Relaxed point defects in NbIrGe (Pnma)

Each is one defect in a periodic cell, named by the atoms that it adds and removes. Nearby atoms may have rearranged, and its site needn't be the most stable one. Unless it was free, the lattice is the bulk crystal's, which may come from another functional.

One interstitial He atom (Ge8HeIr8Nb8), relaxed in r2SCAN with the lattice free:
25
Lattice="13.1053 -0.1121 0.0237 19.624 3.7631 0.0207 -19.6431 0.1396 7.3643" pbc="T T T"
Ir 15.407 2.841 0.505
Ir 22.043 2.815 0.464
He 19.759 2.158 0.755
Ge 24.459 2.75 0.936
Ge 17.795 2.96 0.991
Nb 13.265 0.984 1.339
Nb 6.817 0.621 1.368
Nb 3.448 0.936 2.393
Nb 9.991 1.013 2.457
Ge 8.063 2.902 2.77
Ge 14.767 2.793 2.897
Ir 18.717 2.788 3.238
Ir 12.171 2.827 3.273
Ir -5.598 1.024 4.15
Ir 0.941 0.97 4.173
Ge -1.529 0.972 4.637
Ge 4.976 0.957 4.575
Nb 9.65 2.851 5.008
Nb 3.151 2.96 5.05
Nb -0.219 3.028 6.002
Nb 6.406 2.835 6.097
Ge -4.789 1.023 6.494
Ge -11.378 1.08 6.454
Ir -8.902 1.105 6.867
Ir -2.232 1.072 7.009

One interstitial F atom (FGe24Ir24Nb24), relaxed in r2SCAN with the lattice free:
73
Lattice="-6.5348 0 7.4317 0.0022 0 14.8651 0 11.6565 0" pbc="T T T"
Ir -0.94 10.673 3.23
Ir -0.939 2.9 3.253
Ir -0.939 6.789 3.253
Ge -1.581 0.968 4.634
Ge -1.545 4.845 4.634
Ge -1.581 8.721 4.634
Nb -3.429 2.921 5.033
Nb -3.429 6.769 5.033
Nb -3.446 10.673 5.001
Nb -0.084 10.673 5.887
Nb -0.155 2.885 6.12
Nb -0.155 6.804 6.12
Ge -4.826 0.981 6.477
Ge -4.839 4.845 6.504
Ge -4.826 8.709 6.477
Ir -2.311 0.946 6.995
Ir -2.337 4.845 6.953
Ir -2.311 8.744 6.995
Ir -4.208 2.904 7.888
Ir -4.208 6.785 7.888
Ir -4.347 10.673 7.857
F -0.069 10.673 7.954
Ge -1.72 2.929 8.332
Ge -1.72 6.76 8.332
Ge -2.051 10.673 8.497
Nb -6.363 0.999 8.731
Nb -6.375 4.845 8.724
Nb -6.363 8.69 8.731
Nb -3.097 4.845 9.834
Nb -3.129 1.047 9.873
Nb -3.129 8.642 9.873
Ge -4.995 2.936 10.219
Ge -4.995 6.753 10.219
Ge -4.97 10.673 10.224
Ir -0.92 2.898 10.653
Ir -0.92 6.791 10.653
Ir -0.974 10.673 10.692
Ir -5.604 0.965 11.588
Ir -5.6 4.845 11.623
Ir -5.604 8.725 11.588
Ge -1.549 0.968 12.054
Ge -1.559 4.845 12.051
Ge -1.549 8.721 12.054
Nb -3.434 2.899 12.448
Nb -3.434 6.791 12.448
Nb -3.424 10.673 12.479
Nb -0.173 2.907 13.543
Nb -0.173 6.783 13.543
Nb -0.166 10.673 13.506
Ge -4.783 0.963 13.938
Ge -4.827 4.845 13.943
Ge -4.783 8.727 13.938
Ir -2.296 0.979 14.382
Ir -2.325 4.845 14.381
Ir -2.296 8.71 14.382
Ir -4.195 2.912 15.337
Ir -4.195 6.778 15.337
Ir -4.014 10.673 15.347
Ge -1.61 10.673 15.748
Ge -1.71 2.912 15.783
Ge -1.71 6.778 15.783
Nb -6.341 1.094 16.162
Nb -6.351 4.845 16.177
Nb -6.341 8.596 16.162
Nb -3.081 0.93 17.246
Nb -3.081 8.759 17.246
Nb -3.074 4.845 17.263
Ge -4.993 10.673 17.635
Ge -4.929 2.92 17.676
Ge -4.929 6.769 17.676
Ir -5.587 0.964 19.013
Ir -5.604 4.845 19.039
Ir -5.587 8.726 19.013

One interstitial C atom (CGe24Ir24Nb24), relaxed in r2SCAN with the lattice free:
73
Lattice="6.4937 0 7.3932 0.0356 0 -14.8165 0 11.699 0" pbc="T T T"
Nb 0.187 1.02 -13.547
Nb 0.188 4.878 -13.524
Nb 0.187 8.735 -13.547
Ge 1.369 10.727 -12.073
Ge 1.573 2.969 -12.043
Ge 1.573 6.786 -12.043
Ir 0.975 0.984 -10.706
Ir 0.975 8.772 -10.706
Ir 0.947 4.878 -10.642
Nb 3.131 10.727 -9.905
Nb 3.119 2.949 -9.811
Nb 3.119 6.806 -9.811
Ge 1.738 0.98 -8.37
Ge 1.738 8.775 -8.37
Ge 1.717 4.878 -8.321
Ir 4.209 0.973 -7.891
Ir 4.213 4.878 -7.894
Ir 4.209 8.782 -7.891
Ir 2.344 2.924 -6.961
Ir 2.344 6.832 -6.961
Ir 2.335 10.727 -6.987
Ge 4.818 2.93 -6.521
Ge 4.818 6.825 -6.521
Ge 4.826 10.727 -6.525
Nb 0.218 1.035 -6.124
Nb 0.199 4.878 -6.091
Nb 0.218 8.72 -6.124
Nb 3.433 0.978 -5.037
Nb 3.432 4.878 -5.043
Nb 3.433 8.777 -5.037
Ge 1.573 10.727 -4.659
Ge 1.584 2.928 -4.62
Ge 1.584 6.828 -4.62
Ir 5.587 2.925 -4.19
Ir 5.587 6.831 -4.19
Ir 5.487 10.727 -4.169
Ir 0.942 0.956 -3.257
Ir 0.942 8.799 -3.257
Ir 0.957 4.878 -3.249
Ge 4.956 0.993 -2.794
Ge 4.953 4.878 -2.818
Ge 4.956 8.762 -2.794
Nb 3.095 2.926 -2.398
Nb 3.095 6.829 -2.398
Nb 3.081 10.727 -2.405
Nb 6.404 10.727 -1.405
Nb 6.358 2.926 -1.34
Nb 6.358 6.829 -1.34
Ge 1.719 0.96 -0.913
Ge 1.709 4.878 -0.922
Ge 1.719 8.795 -0.913
Ir 4.2 0.985 -0.462
Ir 4.193 4.878 -0.489
Ir 4.2 8.77 -0.462
Ir 2.326 2.93 0.451
Ir 2.326 6.826 0.451
Ir 2.375 10.727 0.533
Ge 4.966 10.727 0.758
Ge 4.831 2.953 0.879
Ge 4.831 6.802 0.879
Nb 3.443 1.093 2.425
Nb 3.423 4.878 2.369
Nb 3.443 8.663 2.425
C 3.486 10.727 2.592
Ir 5.587 2.941 3.215
Ir 5.587 6.814 3.215
Ir 5.52 10.727 3.162
Ge 4.985 1.008 4.627
Ge 4.955 4.878 4.594
Ge 4.985 8.747 4.627
Nb 6.345 2.937 6.076
Nb 6.345 6.818 6.076
Nb 6.348 10.727 6.089

One interstitial B atom (BGe24Ir24Nb24), relaxed in r2SCAN with the lattice free:
73
Lattice="-6.4897 0 7.3919 0.0316 0 14.8107 0 11.7257 0" pbc="T T T"
Ir -0.923 2.919 3.247
Ir -0.921 6.832 3.251
Ir -0.921 10.732 3.251
Ge -1.537 0.966 4.614
Ge -1.537 4.872 4.614
Ge -1.545 8.782 4.615
Nb -3.391 2.919 5.004
Nb -3.395 6.798 5.005
Nb -3.395 10.766 5.005
Nb -0.148 2.919 6.089
Nb -0.147 6.828 6.096
Nb -0.147 10.737 6.096
Ge -4.759 1.009 6.489
Ge -4.759 4.83 6.489
Ge -4.639 8.782 6.495
Ir -2.291 0.965 6.949
Ir -2.291 4.874 6.949
Ir -2.23 8.782 6.968
Ir -4.162 6.816 7.845
Ir -4.162 10.748 7.845
Ir -4.152 2.919 7.887
Ge -1.662 2.919 8.32
Ge -1.666 6.816 8.337
Ge -1.666 10.748 8.337
Nb -6.322 0.978 8.72
Nb -6.322 4.86 8.72
Nb -6.327 8.782 8.651
Nb -3.1 8.782 9.748
Nb -3.073 0.968 9.792
Nb -3.073 4.871 9.792
Ge -4.925 2.919 10.209
Ge -4.937 6.828 10.175
Ge -4.937 10.736 10.174
Ir -0.903 2.919 10.647
Ir -0.919 6.81 10.67
Ir -0.919 10.754 10.67
Ir -5.551 0.96 11.567
Ir -5.551 4.878 11.567
Ir -5.541 8.782 11.556
Ge -1.637 8.782 11.93
Ge -1.555 0.998 12.009
Ge -1.555 4.841 12.009
Nb -3.408 2.919 12.44
Nb -3.419 6.784 12.418
Nb -3.419 10.781 12.418
Nb -0.136 2.919 13.502
Nb -0.158 6.637 13.55
Nb -0.158 10.927 13.55
B -0.212 8.782 13.683
Ge -4.793 0.964 13.908
Ge -4.793 4.874 13.908
Ge -4.785 8.782 13.885
Ir -2.244 8.782 14.323
Ir -2.309 0.985 14.351
Ir -2.309 4.853 14.351
Ir -4.167 2.919 15.275
Ir -4.15 6.844 15.275
Ir -4.15 10.721 15.275
Ge -1.666 2.919 15.731
Ge -1.692 6.8 15.754
Ge -1.692 10.765 15.754
Nb -6.298 0.961 16.135
Nb -6.298 4.878 16.135
Nb -6.294 8.782 16.134
Nb -3.058 0.969 17.202
Nb -3.058 4.87 17.202
Nb -3.062 8.782 17.215
Ge -4.908 2.919 17.599
Ge -4.924 6.852 17.623
Ge -4.924 10.712 17.623
Ir -5.525 0.972 18.967
Ir -5.525 4.866 18.967
Ir -5.593 8.782 19.071

One interstitial N atom (Ge24Ir24NNb24), relaxed in r2SCAN with the lattice free:
73
Lattice="6.5067 0 7.4413 0.0053 0 -14.887 0 11.6553 0" pbc="T T T"
Nb 0.166 1.036 -13.633
Nb 0.179 4.859 -13.59
Nb 0.166 8.683 -13.633
Ge 1.361 10.687 -12.23
Ge 1.572 2.935 -12.097
Ge 1.572 6.784 -12.097
Ir 0.977 0.954 -10.76
Ir 0.977 8.764 -10.76
Ir 0.934 4.859 -10.706
Nb 3.097 2.919 -9.866
Nb 3.097 6.8 -9.866
Nb 3.172 10.687 -9.799
Ge 1.707 0.974 -8.397
Ge 1.705 4.859 -8.382
Ge 1.707 8.745 -8.397
Ir 4.183 0.972 -7.896
Ir 4.194 4.859 -7.935
Ir 4.183 8.747 -7.896
Ir 2.319 2.917 -6.997
Ir 2.319 6.802 -6.997
Ir 2.303 10.687 -6.964
Ge 4.799 2.934 -6.535
Ge 4.799 6.785 -6.535
Ge 4.812 10.687 -6.542
Nb 0.187 0.988 -6.153
Nb 0.187 8.731 -6.153
Nb 0.185 4.859 -6.143
Nb 3.423 0.988 -5.05
Nb 3.426 4.859 -5.053
Nb 3.423 8.731 -5.05
Ge 1.562 2.922 -4.66
Ge 1.562 6.797 -4.66
Ge 1.574 10.687 -4.654
Ir 5.587 2.913 -4.207
Ir 5.587 6.806 -4.207
Ir 5.507 10.687 -4.202
Ir 0.934 0.963 -3.292
Ir 0.947 4.859 -3.265
Ir 0.934 8.756 -3.292
Ge 4.964 0.985 -2.814
Ge 4.957 4.859 -2.823
Ge 4.964 8.734 -2.814
Nb 3.089 2.921 -2.427
Nb 3.089 6.798 -2.427
Nb 3.092 10.687 -2.427
Nb 6.377 10.687 -1.387
Nb 6.351 2.912 -1.338
Nb 6.351 6.807 -1.338
Ge 1.705 0.987 -0.961
Ge 1.705 8.731 -0.961
Ge 1.73 4.859 -0.926
Ir 4.196 0.991 -0.489
Ir 4.201 4.859 -0.488
Ir 4.196 8.728 -0.489
Ir 2.287 10.687 0.393
Ir 2.326 2.906 0.464
Ir 2.326 6.813 0.464
Ge 4.87 10.687 0.769
Ge 4.821 2.927 0.893
Ge 4.821 6.792 0.893
Nb 3.464 0.985 2.441
Nb 3.431 4.859 2.384
Nb 3.464 8.734 2.441
N 3.497 10.687 3.081
Ir 5.585 2.933 3.217
Ir 5.585 6.786 3.217
Ir 5.517 10.687 3.203
Ge 4.952 4.859 4.614
Ge 5.018 1.045 4.692
Ge 5.018 8.674 4.692
Nb 6.348 2.959 6.126
Nb 6.348 6.76 6.126
Nb 6.336 10.687 6.107

One interstitial O atom (Ge24Ir24Nb24O), relaxed in r2SCAN with the lattice free:
73
Lattice="-6.5283 0 7.4241 0.0017 0 14.8498 0 11.6605 0" pbc="T T T"
Ir -0.946 2.914 3.248
Ir -0.977 6.783 3.257
Ir -0.977 10.706 3.257
Ge -1.568 0.982 4.643
Ge -1.568 4.846 4.643
Ge -1.631 8.745 4.628
Nb -3.439 2.914 5.021
Nb -3.443 6.777 5.034
Nb -3.443 10.713 5.034
Nb -0.191 2.914 6.129
Nb -0.187 6.806 6.11
Nb -0.187 10.684 6.11
Ge -4.812 1 6.516
Ge -4.812 4.829 6.516
Ge -4.841 8.745 6.517
Ir -2.335 0.972 6.978
Ir -2.335 4.857 6.978
Ir -2.332 8.745 6.965
Ir -4.205 2.914 7.913
Ir -4.208 6.8 7.883
Ir -4.208 10.689 7.883
Ge -1.723 2.914 8.363
Ge -1.707 6.798 8.355
Ge -1.707 10.691 8.355
Nb -6.371 0.982 8.737
Nb -6.371 4.847 8.737
Nb -6.373 8.745 8.777
Nb -3.204 8.745 9.711
Nb -3.117 0.954 9.83
Nb -3.117 4.875 9.83
Ge -4.974 2.914 10.236
Ge -5.031 6.789 10.222
Ge -5.031 10.7 10.222
Ir -0.942 2.914 10.686
Ir -0.936 6.793 10.688
Ir -0.936 10.696 10.688
Ir -5.606 0.98 11.618
Ir -5.606 4.849 11.618
Ir -5.743 8.745 11.643
O -3.047 8.745 11.702
Ge -1.577 0.979 12.05
Ge -1.577 4.849 12.05
Ge -1.251 8.745 12.222
Nb -3.466 6.795 12.416
Nb -3.466 10.694 12.416
Nb -3.449 2.914 12.469
Nb -0.177 2.914 13.544
Nb -0.155 6.711 13.583
Nb -0.155 10.779 13.583
Ge -4.85 0.979 13.944
Ge -4.85 4.849 13.944
Ge -4.842 8.745 13.961
Ir -2.349 0.967 14.369
Ir -2.349 4.862 14.369
Ir -2.298 8.745 14.466
Ir -4.209 2.914 15.321
Ir -4.212 6.798 15.298
Ir -4.212 10.692 15.298
Ge -1.721 2.914 15.76
Ge -1.715 6.778 15.78
Ge -1.715 10.711 15.78
Nb -6.371 0.986 16.172
Nb -6.371 4.842 16.172
Nb -6.375 8.745 16.184
Nb -3.105 8.745 17.242
Nb -3.101 0.985 17.255
Nb -3.101 4.844 17.255
Ge -4.966 6.775 17.626
Ge -4.966 10.714 17.626
Ge -4.976 2.914 17.651
Ir -5.595 0.976 19.036
Ir -5.595 4.852 19.036
Ir -5.476 8.745 18.995

One interstitial Li atom (Ge24Ir24LiNb24), relaxed in r2SCAN with the lattice free:
73
Lattice="6.5 0 7.3895 0.0353 0 -14.809 0 11.7373 0" pbc="T T T"
Nb 0.187 0.977 -13.506
Nb 0.198 4.882 -13.548
Nb 0.187 8.787 -13.506
Ge 1.519 2.985 -12.046
Ge 1.519 6.779 -12.046
Ge 1.484 10.751 -11.983
Ir 0.943 1 -10.662
Ir 0.943 8.765 -10.662
Ir 0.951 4.882 -10.642
Nb 3.121 2.936 -9.838
Nb 3.121 6.828 -9.838
Nb 3.093 10.751 -9.668
Ge 1.711 0.985 -8.327
Ge 1.739 4.882 -8.327
Ge 1.711 8.78 -8.327
Ir 4.216 0.975 -7.902
Ir 4.219 4.882 -7.908
Ir 4.216 8.789 -7.902
Ir 2.361 2.926 -6.97
Ir 2.361 6.838 -6.97
Ir 2.365 10.751 -6.946
Ge 4.845 2.936 -6.537
Ge 4.845 6.829 -6.537
Ge 4.845 10.751 -6.522
Nb 0.227 0.963 -6.078
Nb 0.216 4.882 -6.104
Nb 0.227 8.801 -6.078
Nb 3.44 4.882 -5.059
Nb 3.461 1.001 -5.042
Nb 3.461 8.763 -5.042
Ge 1.59 2.925 -4.633
Ge 1.59 6.839 -4.633
Ge 1.69 10.751 -4.592
Ir 5.577 2.931 -4.192
Ir 5.577 6.834 -4.192
Ir 5.557 10.751 -4.168
Ir 0.953 4.882 -3.281
Ir 0.973 0.986 -3.228
Ir 0.973 8.778 -3.228
Ge 4.967 0.979 -2.795
Ge 4.945 4.882 -2.821
Ge 4.967 8.785 -2.795
Nb 3.101 2.914 -2.402
Nb 3.101 6.85 -2.402
Nb 3.133 10.751 -2.347
Nb 6.371 2.954 -1.36
Nb 6.371 6.81 -1.36
Nb 6.393 10.751 -1.357
Ge 1.678 4.882 -0.964
Ge 1.728 0.935 -0.885
Ge 1.728 8.829 -0.885
Ir 4.215 1 -0.456
Ir 4.167 4.882 -0.497
Ir 4.215 8.764 -0.456
Ir 2.321 2.941 0.415
Ir 2.321 6.824 0.415
Ir 2.397 10.751 0.575
Ge 4.892 2.972 0.848
Ge 4.892 6.792 0.848
Ge 4.904 10.751 0.849
Nb 3.398 1.301 2.33
Nb 3.398 8.464 2.33
Nb 3.433 4.882 2.353
Li 3.627 10.751 2.754
Ir 5.593 2.919 3.212
Ir 5.593 6.845 3.212
Ir 5.759 10.751 3.226
Ge 4.942 0.941 4.559
Ge 4.97 4.882 4.582
Ge 4.942 8.823 4.559
Nb 6.348 2.901 6.039
Nb 6.348 6.863 6.039
Nb 6.377 10.751 6.081

One interstitial H atom (Ge24HIr24Nb24), relaxed in r2SCAN with the lattice free:
73
Lattice="-6.4956 0 7.4179 0.005 0 14.8399 0 11.662 0" pbc="T T T"
Ir -0.926 10.689 3.241
Ir -0.934 2.911 3.251
Ir -0.934 6.806 3.251
Ge -1.557 0.967 4.632
Ge -1.549 4.858 4.63
Ge -1.557 8.75 4.632
Nb -3.413 2.931 5.028
Nb -3.413 6.786 5.028
Nb -3.415 10.689 5.022
Nb -0.169 2.913 6.109
Nb -0.169 6.804 6.109
Nb -0.171 10.689 6.107
Ge -4.784 0.996 6.482
Ge -4.807 4.858 6.512
Ge -4.784 8.721 6.482
Ir -2.317 0.967 6.966
Ir -2.315 4.858 6.962
Ir -2.317 8.75 6.966
Ir -4.176 2.919 7.892
Ir -4.176 6.798 7.892
H -5.975 10.689 7.941
Ir -4.197 10.689 7.895
Ge -1.69 2.915 8.34
Ge -1.69 6.802 8.34
Ge -1.686 10.689 8.342
Nb -6.334 1.006 8.736
Nb -6.327 4.858 8.742
Nb -6.334 8.711 8.736
Nb -3.077 0.978 9.82
Nb -3.076 4.858 9.816
Nb -3.077 8.739 9.82
Ge -4.936 2.919 10.223
Ge -4.936 6.798 10.223
Ge -4.924 10.689 10.263
Ir -0.931 2.916 10.673
Ir -0.931 6.801 10.673
Ir -0.937 10.689 10.671
Ir -5.567 0.979 11.6
Ir -5.565 4.858 11.598
Ir -5.567 8.738 11.6
Ge -1.555 4.858 12.05
Ge -1.559 0.975 12.053
Ge -1.559 8.742 12.053
Nb -3.415 2.917 12.453
Nb -3.415 6.799 12.453
Nb -3.405 10.689 12.464
Nb -0.165 2.916 13.528
Nb -0.165 6.801 13.528
Nb -0.173 10.689 13.512
Ge -4.801 0.973 13.928
Ge -4.806 4.858 13.931
Ge -4.801 8.744 13.928
Ir -2.304 0.964 14.396
Ir -2.315 4.858 14.38
Ir -2.304 8.752 14.396
Ir -4.177 2.913 15.307
Ir -4.177 6.804 15.307
Ir -4.197 10.689 15.307
Ge -1.697 2.923 15.761
Ge -1.697 6.794 15.761
Ge -1.748 10.689 15.788
Nb -6.328 0.975 16.159
Nb -6.329 4.858 16.162
Nb -6.328 8.741 16.159
Nb -3.084 0.985 17.249
Nb -3.078 4.858 17.241
Nb -3.084 8.732 17.249
Ge -4.942 2.919 17.638
Ge -4.942 6.798 17.638
Ge -4.941 10.689 17.639
Ir -5.568 0.971 19.009
Ir -5.562 4.858 19.02
Ir -5.568 8.746 19.009

One interstitial Co atom (CoGe24Ir24Nb24), relaxed in r2SCAN with the lattice free:
73
Lattice="6.4963 0.0476 7.4132 0.021 -0.0898 -14.8442 0.005 11.7673 0.0715" pbc="T T T"
Nb 0.152 1.012 -13.511
Nb 0.207 4.786 -13.542
Nb 0.165 8.763 -13.532
Ge 1.503 6.712 -12.072
Ge 1.588 2.885 -12.014
Ge 1.352 10.863 -12.044
Ir 1.053 8.764 -10.75
Ir 0.931 0.97 -10.588
Ir 0.946 4.824 -10.646
Nb 3.116 2.867 -9.79
Nb 3.106 6.742 -9.828
Nb 3.08 10.922 -9.534
Ge 1.743 8.804 -8.355
Ge 1.724 4.867 -8.32
Ge 1.634 1.004 -8.233
Ir 4.207 4.891 -7.894
Ir 4.192 8.806 -7.904
Ir 4.199 0.991 -7.822
Ir 2.346 6.844 -6.97
Ir 2.353 2.938 -6.923
Ir 2.33 10.767 -6.852
Ge 4.807 2.969 -6.48
Ge 4.844 6.841 -6.533
Ge 4.82 10.754 -6.457
Nb 0.222 4.801 -6.088
Nb 0.237 8.862 -6.091
Nb 0.172 0.949 -6.015
Nb 3.454 0.987 -5.001
Nb 3.426 4.935 -5.031
Nb 3.442 8.75 -5.01
Ge 1.604 2.929 -4.582
Ge 1.548 6.863 -4.639
Ge 1.677 10.786 -4.499
Ir 5.585 6.871 -4.182
Ir 5.578 2.948 -4.148
Ir 5.506 10.802 -4.092
Ir 0.955 4.911 -3.264
Ir 0.991 1.004 -3.176
Ir 0.944 8.81 -3.211
Ge 4.937 4.916 -2.805
Ge 4.999 8.815 -2.776
Ge 4.969 0.992 -2.742
Nb 3.087 6.867 -2.41
Nb 3.114 2.896 -2.348
Nb 3.136 10.793 -2.264
Nb 6.417 6.882 -1.394
Nb 6.334 3.012 -1.304
Nb 6.358 10.757 -1.23
Ge 1.688 4.856 -0.949
Ge 1.723 8.821 -0.872
Ge 1.718 0.952 -0.844
Ir 4.169 4.857 -0.482
Ir 4.222 0.957 -0.398
Ir 4.222 8.763 -0.431
Ir 2.305 6.794 0.397
Ir 2.329 2.929 0.488
Ir 2.346 10.742 0.566
Ge 4.988 6.759 0.79
Ge 4.824 2.951 0.931
Ge 4.804 10.739 1.024
Nb 3.479 8.356 2.232
Nb 3.463 1.083 2.433
Nb 3.426 4.936 2.389
Ir 5.564 6.94 3.216
Co 3.39 10.299 3.174
Ir 5.592 3.007 3.265
Ir 5.727 10.956 3.333
Ge 4.968 4.957 4.617
Ge 4.913 8.937 4.595
Ge 4.995 1.071 4.677
Nb 6.336 2.998 6.127
Nb 6.339 6.941 6.062
Nb 6.36 10.808 6.167
